Relaxed crystal structures

Fe3O4 (Cmc21), relaxed in r2SCAN+U:
{"group": "Cmc2_1", "cell": {"a": 2.904, "b": 9.665, "c": 9.874}, "sites": [["Fe", "4a", 0, 0.1222, 0], ["Fe", "4a", 0, 0.3657, 0.181], ["Fe", "4a", 0, 0.3734, 0.8362], ["O", "4a", 0, 0.0074, 0.7676], ["O", "4a", 0, 0.2679, 0.3698], ["O", "4a", 0, 0.2752, 0.6445], ["O", "4a", 0, 0.4643, 0.013]]}

La4Fe3O12 (R-3), relaxed in r2SCAN+U:
{"group": "R-3", "cell": {"a": 5.474, "c": 26.155}, "sites": [["La", "6c", 0, 0, 0.1321], ["La", "6c", 0, 0, 0.2877], ["Fe", "3a", 0, 0, 0], ["Fe", "6c", 0, 0, 0.4221], ["O", "18f", 0.0018, 0.4576, 0.2916], ["O", "18f", 0.0086, 0.5559, 0.8783]]}

La5Fe2O12 (C2), relaxed in r2SCAN+U:
{"group": "C2", "cell": {"a": 12.752, "b": 6.015, "c": 7.716, "beta": 107.22}, "sites": [["La", "4c", 0.1885, 0.0026, 0.3549], ["La", "4c", 0.1934, 0, 0.8367], ["La", "2b", 0, 0.4922, 0.5], ["Fe", "2a", 0, 0.255, 0], ["Fe", "2a", 0, 0.7354, 0], ["O", "4c", 0.1529, 0.2407, 0.0738], ["O", "4c", 0.149, 0.752, 0.0722], ["O", "4c", 0.1574, 0.2499, 0.5827], ["O", "4c", 0.1533, 0.7481, 0.5802], ["O", "4c", -0.0013, 0.0137, 0.1651], ["O", "4c", 0.0015, 0.4788, 0.1673]]}

La4Fe3O12 (P-1), relaxed in r2SCAN+U:
{"group": "P-1", "cell": {"a": 5.495, "b": 5.543, "c": 7.832, "alpha": 90.06, "beta": 90.15, "gamma": 89.64}, "sites": [["La", "2i", 0.9944, 0.0335, 0.2356], ["La", "2i", 0.5124, 0.5506, 0.2336], ["Fe", "1c", 0, 0.5, 0], ["Fe", "1f", 0.5, 0, 0.5], ["Fe", "1g", 0, 0.5, 0.5], ["O", "2i", 0.0749, 0.4983, 0.2636], ["O", "2i", 0.4267, 0.9908, 0.2748], ["O", "2i", 0.7393, 0.3026, 0.0341], ["O", "2i", 0.8029, 0.7649, 0.0298], ["O", "2i", 0.7336, 0.2942, 0.4523], ["O", "2i", 0.7712, 0.7915, 0.4548]]}

Fe7O8 (P-1), relaxed in r2SCAN+U:
{"group": "P-1", "cell": {"a": 6.017, "b": 6.045, "c": 6.059, "alpha": 119.61, "beta": 119.11, "gamma": 90.3}, "sites": [["Fe", "1a", 0, 0, 0], ["Fe", "1b", 0, 0, 0.5], ["Fe", "1c", 0, 0.5, 0], ["Fe", "1d", 0.5, 0, 0], ["Fe", "1e", 0.5, 0.5, 0], ["Fe", "1f", 0.5, 0, 0.5], ["Fe", "1g", 0, 0.5, 0.5], ["O", "2i", 0.2215, 0.2225, 0.9639], ["O", "2i", 0.2324, 0.7604, 0.5014], ["O", "2i", 0.2583, 0.235, 0.5186], ["O", "2i", 0.265, 0.7637, 0.0295]]}

La4Fe3O12 (C2), relaxed in r2SCAN+U:
{"group": "C2", "cell": {"a": 12.23, "b": 5.935, "c": 7.725, "beta": 109.46}, "sites": [["La", "4c", 0.1945, 0.002, 0.3596], ["La", "4c", 0.1824, 0.0004, 0.8228], ["Fe", "2b", 0, 0.4919, 0.5], ["Fe", "2a", 0, 0.2609, 0], ["Fe", "2a", 0, 0.7332, 0], ["O", "4c", 0.1605, 0.2389, 0.0825], ["O", "4c", 0.1567, 0.7547, 0.0817], ["O", "4c", 0.1323, 0.2659, 0.5614], ["O", "4c", 0.1301, 0.7285, 0.5582], ["O", "4c", 0.0021, 0.0133, 0.1617], ["O", "4c", 0.0005, 0.4811, 0.1678]]}

La4Fe3O12 (C2), relaxed in r2SCAN+U:
{"group": "C2", "cell": {"a": 12.258, "b": 5.864, "c": 7.747, "beta": 109.56}, "sites": [["La", "4c", 0.1938, -0.0001, 0.3585], ["La", "4c", 0.1824, 0.002, 0.8246], ["Fe", "2b", 0, 0.4985, 0.5], ["Fe", "2a", 0, 0.2698, 0], ["Fe", "2a", 0, 0.7449, 0], ["O", "4c", 0.1591, 0.2447, 0.0834], ["O", "4c", 0.1579, 0.7584, 0.0828], ["O", "4c", 0.1304, 0.2679, 0.5589], ["O", "4c", 0.1302, 0.7314, 0.5587], ["O", "4c", 0.002, 0.0056, 0.1571], ["O", "4c", 0.0001, 0.4955, 0.1625]]}
